Relaxed surfaces of Au3Cu5Te (P4/nmm)

Miller indices refer to the conventional cell with roughly a = 4.1 Å, c = 16.5 Å. A slab's termination, or an adsorbate's site, needn't be the most stable one. Unless it was free, the lattice is the bulk crystal's, which may come from another functional.

A (001) slab with H added as an adsorbate (24 Au, 40 Cu, 1 H and 8 Te atoms), relaxed in r2SCAN with the first 40 atoms held:
73
Lattice="8.2953 0 0 0 8.2953 0 0 0 27.8893" pbc="T T F"
Te 0 2.074 5.789
Te 4.148 2.074 5.789
Te 0 6.221 5.789
Te 4.148 6.221 5.789
Cu 2.074 0 6.276
Cu 6.221 0 6.276
Cu 2.074 4.148 6.276
Cu 6.221 4.148 6.276
Cu 0 0 7.576
Cu 4.148 0 7.576
Cu 2.074 2.074 7.576
Cu 6.221 2.074 7.576
Cu 0 4.148 7.576
Cu 4.148 4.148 7.576
Cu 2.074 6.221 7.576
Cu 6.221 6.221 7.576
Au 2.074 0 9.277
Au 6.221 0 9.277
Au 2.074 4.148 9.277
Au 6.221 4.148 9.277
Au 0 2.074 9.35
Au 4.148 2.074 9.35
Au 0 6.221 9.35
Au 4.148 6.221 9.35
Cu 0 0 10.999
Cu 4.148 0 10.999
Cu 2.074 2.074 10.999
Cu 6.221 2.074 10.999
Cu 0 4.148 10.999
Cu 4.148 4.148 10.999
Cu 2.074 6.221 10.999
Cu 6.221 6.221 10.999
Au 2.074 0 12.701
Au 6.221 0 12.701
Au 0 2.074 12.688
Au 4.148 2.074 12.688
Au 2.074 4.148 12.701
Au 6.221 4.148 12.701
Au 0 6.221 12.688
Au 4.148 6.221 12.688
Cu 4.148 0.042 14.395
Cu 2.123 2.074 14.393
Cu 6.173 2.074 14.393
Cu 4.148 4.105 14.395
Cu 0 4.196 14.393
Cu 2.032 6.221 14.395
Cu 6.264 6.221 14.395
Cu 0 8.246 14.393
Au 0 2.074 15.987
Au 4.148 6.221 16.001
Au 2.068 0.006 16.06
Au 6.228 0.006 16.06
Au 2.068 4.142 16.06
Au 6.228 4.142 16.06
Au 4.148 2.074 16.216
Au 0 6.221 16.216
Cu 4.148 4.228 17.805
Cu 2.154 6.221 17.805
Cu 6.141 6.221 17.805
Cu 4.148 8.215 17.805
Cu 0 0.158 17.868
Cu 1.915 2.074 17.868
Cu 6.38 2.074 17.868
Cu 0 3.989 17.868
Cu 4.148 2.074 18.988
Cu 0 6.221 18.988
Cu 4.148 6.221 19.214
Cu 0 2.074 19.601
Te 2.085 4.158 19.581
Te 6.211 4.158 19.581
Te 2.085 8.284 19.581
Te 6.211 8.284 19.581
H 0 2.074 21.116

A (001) slab with H added as an adsorbate (24 Au, 40 Cu, 1 H and 8 Te atoms), relaxed in r2SCAN with the first 40 atoms held:
73
Lattice="8.2953 0 0 0 8.2953 0 0 0 27.8893" pbc="T T F"
Te 0 2.074 5.789
Te 4.148 2.074 5.789
Te 0 6.221 5.789
Te 4.148 6.221 5.789
Cu 2.074 0 6.276
Cu 6.221 0 6.276
Cu 2.074 4.148 6.276
Cu 6.221 4.148 6.276
Cu 0 0 7.576
Cu 4.148 0 7.576
Cu 2.074 2.074 7.576
Cu 6.221 2.074 7.576
Cu 0 4.148 7.576
Cu 4.148 4.148 7.576
Cu 2.074 6.221 7.576
Cu 6.221 6.221 7.576
Au 2.074 0 9.277
Au 6.221 0 9.277
Au 2.074 4.148 9.277
Au 6.221 4.148 9.277
Au 0 2.074 9.35
Au 4.148 2.074 9.35
Au 0 6.221 9.35
Au 4.148 6.221 9.35
Cu 0 0 10.999
Cu 4.148 0 10.999
Cu 2.074 2.074 10.999
Cu 6.221 2.074 10.999
Cu 0 4.148 10.999
Cu 4.148 4.148 10.999
Cu 2.074 6.221 10.999
Cu 6.221 6.221 10.999
Au 2.074 0 12.701
Au 6.221 0 12.701
Au 0 2.074 12.688
Au 4.148 2.074 12.688
Au 2.074 4.148 12.701
Au 6.221 4.148 12.701
Au 0 6.221 12.688
Au 4.148 6.221 12.688
Cu 0.031 0.062 14.381
Cu 2.012 2.043 14.381
Cu 6.222 2.105 14.396
Cu 4.189 4.121 14.368
Cu 8.264 4.147 14.396
Cu 6.248 6.181 14.368
Cu 2.12 6.272 14.409
Cu 4.097 8.249 14.409
Au 2.081 4.139 15.955
Au 6.231 8.288 15.955
Au 2.007 0.067 16.148
Au 4.089 2.042 16.055
Au 6.241 4.128 16.127
Au 4.261 6.108 16.101
Au 0.032 6.281 16.055
Au 8.234 2.135 16.235
Cu 2.188 6.215 17.621
Cu 4.154 8.181 17.621
Cu 8.053 0.057 17.861
Cu 6.021 1.937 17.862
Cu 2.017 2.316 17.861
Cu 4.161 3.9 17.906
Cu 0.137 4.349 17.862
Cu 6.469 6.208 17.906
Cu 4.252 6.117 19.003
Cu 8.122 2.247 19.133
Cu 3.936 1.716 19.165
Cu 0.358 6.434 19.165
Te 6.301 4.068 19.582
Te 2.222 4.572 19.69
Te 5.797 8.147 19.69
Te 1.575 0.499 19.935
H 0.369 1.706 20.625

A (001) slab with CO added as an adsorbate (24 Au, 1 C, 40 Cu, 1 O and 8 Te atoms), relaxed in r2SCAN with the first 40 atoms held:
74
Lattice="8.2953 0 0 0 8.2953 0 0 0 27.8893" pbc="T T F"
Te 0 2.074 5.789
Te 4.148 2.074 5.789
Te 0 6.221 5.789
Te 4.148 6.221 5.789
Cu 2.074 0 6.276
Cu 6.221 0 6.276
Cu 2.074 4.148 6.276
Cu 6.221 4.148 6.276
Cu 0 0 7.576
Cu 4.148 0 7.576
Cu 2.074 2.074 7.576
Cu 6.221 2.074 7.576
Cu 0 4.148 7.576
Cu 4.148 4.148 7.576
Cu 2.074 6.221 7.576
Cu 6.221 6.221 7.576
Au 2.074 0 9.277
Au 6.221 0 9.277
Au 2.074 4.148 9.277
Au 6.221 4.148 9.277
Au 0 2.074 9.35
Au 4.148 2.074 9.35
Au 0 6.221 9.35
Au 4.148 6.221 9.35
Cu 0 0 10.999
Cu 4.148 0 10.999
Cu 2.074 2.074 10.999
Cu 6.221 2.074 10.999
Cu 0 4.148 10.999
Cu 4.148 4.148 10.999
Cu 2.074 6.221 10.999
Cu 6.221 6.221 10.999
Au 2.074 0 12.701
Au 6.221 0 12.701
Au 0 2.074 12.688
Au 4.148 2.074 12.688
Au 2.074 4.148 12.701
Au 6.221 4.148 12.701
Au 0 6.221 12.688
Au 4.148 6.221 12.688
Cu 0 0.047 14.389
Cu 2.027 2.074 14.393
Cu 6.268 2.074 14.393
Cu 0 4.1 14.389
Cu 4.148 4.194 14.393
Cu 2.121 6.222 14.389
Cu 6.174 6.221 14.389
Cu 4.148 8.249 14.393
Au 4.148 2.074 15.984
Au 0 6.221 15.991
Au 2.062 4.16 16.055
Au 6.234 4.16 16.055
Au 2.062 8.283 16.055
Au 6.233 8.283 16.055
Au 0 2.074 16.218
Au 4.148 6.221 16.218
Cu 4.147 0.081 17.783
Cu 2.155 2.075 17.782
Cu 6.14 2.074 17.782
Cu 4.148 4.066 17.782
Cu 0.001 4.319 17.899
Cu 1.902 6.222 17.899
Cu 6.393 6.221 17.899
Cu 0 8.124 17.899
Cu 0 2.073 18.975
Cu 4.147 6.221 18.975
Cu 4.147 2.073 19.205
Te 2.124 0.052 19.589
Te 6.171 0.05 19.588
Te 2.126 4.098 19.589
Te 6.172 4.097 19.589
Cu 0 6.222 19.595
C 0 6.223 21.443
O 0 6.223 22.578

A (001) slab with CO added as an adsorbate (24 Au, 1 C, 40 Cu, 1 O and 8 Te atoms), relaxed in r2SCAN with the first 40 atoms held:
74
Lattice="8.2953 0 0 0 8.2953 0 0 0 27.8893" pbc="T T F"
Te 0 2.074 5.789
Te 4.148 2.074 5.789
Te 0 6.221 5.789
Te 4.148 6.221 5.789
Cu 2.074 0 6.276
Cu 6.221 0 6.276
Cu 2.074 4.148 6.276
Cu 6.221 4.148 6.276
Cu 0 0 7.576
Cu 4.148 0 7.576
Cu 2.074 2.074 7.576
Cu 6.221 2.074 7.576
Cu 0 4.148 7.576
Cu 4.148 4.148 7.576
Cu 2.074 6.221 7.576
Cu 6.221 6.221 7.576
Au 2.074 0 9.277
Au 6.221 0 9.277
Au 2.074 4.148 9.277
Au 6.221 4.148 9.277
Au 0 2.074 9.35
Au 4.148 2.074 9.35
Au 0 6.221 9.35
Au 4.148 6.221 9.35
Cu 0 0 10.999
Cu 4.148 0 10.999
Cu 2.074 2.074 10.999
Cu 6.221 2.074 10.999
Cu 0 4.148 10.999
Cu 4.148 4.148 10.999
Cu 2.074 6.221 10.999
Cu 6.221 6.221 10.999
Au 2.074 0 12.701
Au 6.221 0 12.701
Au 0 2.074 12.688
Au 4.148 2.074 12.688
Au 2.074 4.148 12.701
Au 6.221 4.148 12.701
Au 0 6.221 12.688
Au 4.148 6.221 12.688
Cu 0 0 14.39
Cu 4.148 0 14.39
Cu 2.074 2.074 14.39
Cu 6.221 2.074 14.39
Cu 0 4.148 14.39
Cu 4.148 4.148 14.39
Cu 2.074 6.221 14.39
Cu 6.221 6.221 14.39
Au 2.074 0 16.039
Au 6.221 0 16.039
Au 2.074 4.148 16.039
Au 6.221 4.148 16.039
Au 0 2.074 16.112
Au 4.148 2.074 16.112
Au 0 6.221 16.112
Au 4.148 6.221 16.112
Cu 0 0 17.813
Cu 4.148 0 17.813
Cu 2.074 2.074 17.813
Cu 6.221 2.074 17.813
Cu 0 4.148 17.813
Cu 4.148 4.148 17.813
Cu 2.074 6.221 17.813
Cu 6.221 6.221 17.813
Cu 0 2.074 19.114
Cu 4.148 2.074 19.114
Cu 0 6.221 19.114
Cu 4.148 6.221 19.114
Te 2.074 0 19.6
Te 6.221 0 19.6
Te 2.074 4.148 19.6
Te 6.221 4.148 19.6
C 0 0.05 22.882
O 0 1.16 23.084

A (001) slab (24 Au, 40 Cu and 8 Te atoms), relaxed in r2SCAN with the first 40 atoms held:
72
Lattice="8.2953 0 0 0 8.2953 0 0 0 27.8893" pbc="T T F"
Te 0 2.074 5.789
Te 4.148 2.074 5.789
Te 0 6.221 5.789
Te 4.148 6.221 5.789
Cu 2.074 0 6.276
Cu 6.221 0 6.276
Cu 2.074 4.148 6.276
Cu 6.221 4.148 6.276
Cu 0 0 7.576
Cu 4.148 0 7.576
Cu 2.074 2.074 7.576
Cu 6.221 2.074 7.576
Cu 0 4.148 7.576
Cu 4.148 4.148 7.576
Cu 2.074 6.221 7.576
Cu 6.221 6.221 7.576
Au 2.074 0 9.277
Au 6.221 0 9.277
Au 2.074 4.148 9.277
Au 6.221 4.148 9.277
Au 0 2.074 9.35
Au 4.148 2.074 9.35
Au 0 6.221 9.35
Au 4.148 6.221 9.35
Cu 0 0 10.999
Cu 4.148 0 10.999
Cu 2.074 2.074 10.999
Cu 6.221 2.074 10.999
Cu 0 4.148 10.999
Cu 4.148 4.148 10.999
Cu 2.074 6.221 10.999
Cu 6.221 6.221 10.999
Au 2.074 0 12.701
Au 6.221 0 12.701
Au 0 2.074 12.688
Au 4.148 2.074 12.688
Au 2.074 4.148 12.701
Au 6.221 4.148 12.701
Au 0 6.221 12.688
Au 4.148 6.221 12.688
Cu 8.275 0.035 14.391
Cu 2.039 2.094 14.391
Cu 6.256 2.054 14.391
Cu 0.02 4.113 14.391
Cu 4.168 4.183 14.391
Cu 2.109 6.241 14.391
Cu 6.186 6.201 14.391
Cu 4.128 8.26 14.391
Au 2.036 0.037 16.039
Au 4.148 2.074 16.036
Au 6.259 4.11 16.039
Au 2.111 4.185 16.039
Au 0 6.221 16.036
Au 6.184 8.258 16.039
Au 0 2.074 16.21
Au 4.148 6.221 16.21
Cu 3.985 0.091 17.836
Cu 6.13 1.911 17.836
Cu 2.165 2.237 17.836
Cu 4.31 4.056 17.836
Cu 0.163 4.239 17.836
Cu 6.313 6.059 17.836
Cu 1.982 6.384 17.836
Cu 8.133 8.203 17.836
Cu 0 2.073 19.038
Cu 4.147 6.221 19.038
Cu 4.147 2.073 19.25
Cu 0 6.222 19.25
Te 1.839 0.235 19.635
Te 6.456 3.914 19.635
Te 2.309 4.382 19.635
Te 5.987 8.061 19.635

A (001) slab with CO added as an adsorbate (24 Au, 1 C, 40 Cu, 1 O and 8 Te atoms), relaxed in r2SCAN with the first 40 atoms held:
74
Lattice="8.2953 0 0 0 8.2953 0 0 0 27.8893" pbc="T T F"
Te 0 2.074 5.789
Te 4.148 2.074 5.789
Te 0 6.221 5.789
Te 4.148 6.221 5.789
Cu 2.074 0 6.276
Cu 6.221 0 6.276
Cu 2.074 4.148 6.276
Cu 6.221 4.148 6.276
Cu 0 0 7.576
Cu 4.148 0 7.576
Cu 2.074 2.074 7.576
Cu 6.221 2.074 7.576
Cu 0 4.148 7.576
Cu 4.148 4.148 7.576
Cu 2.074 6.221 7.576
Cu 6.221 6.221 7.576
Au 2.074 0 9.277
Au 6.221 0 9.277
Au 2.074 4.148 9.277
Au 6.221 4.148 9.277
Au 0 2.074 9.35
Au 4.148 2.074 9.35
Au 0 6.221 9.35
Au 4.148 6.221 9.35
Cu 0 0 10.999
Cu 4.148 0 10.999
Cu 2.074 2.074 10.999
Cu 6.221 2.074 10.999
Cu 0 4.148 10.999
Cu 4.148 4.148 10.999
Cu 2.074 6.221 10.999
Cu 6.221 6.221 10.999
Au 2.074 0 12.701
Au 6.221 0 12.701
Au 0 2.074 12.688
Au 4.148 2.074 12.688
Au 2.074 4.148 12.701
Au 6.221 4.148 12.701
Au 0 6.221 12.688
Au 4.148 6.221 12.688
Cu 8.273 0.051 14.392
Cu 2.017 2.095 14.395
Cu 6.277 2.053 14.395
Cu 0.021 4.097 14.392
Cu 4.168 4.204 14.395
Cu 2.125 6.243 14.392
Cu 6.171 6.2 14.392
Cu 4.127 8.239 14.395
Au 2.022 0.027 16.045
Au 4.147 2.073 15.972
Au 6.272 4.122 16.046
Au 2.1 4.2 16.046
Au 0.001 6.222 16.003
Au 6.194 8.244 16.046
Au 8.294 2.074 16.249
Au 4.149 6.22 16.249
Cu 3.972 0.117 17.796
Cu 6.101 1.9 17.798
Cu 2.191 2.249 17.796
Cu 4.32 4.027 17.798
Cu 0.212 4.357 17.933
Cu 6.433 6.011 17.933
Cu 1.867 6.435 17.933
Cu 8.084 8.087 17.933
Cu 8.294 2.075 18.978
Cu 4.15 6.22 18.978
Cu 4.145 2.071 19.259
Te 1.859 0.322 19.623
Te 6.432 3.832 19.619
Te 2.39 4.363 19.621
Cu 0.005 6.22 19.644
Te 5.902 8.084 19.62
C 8.294 6.231 21.489
O 8.292 6.241 22.624
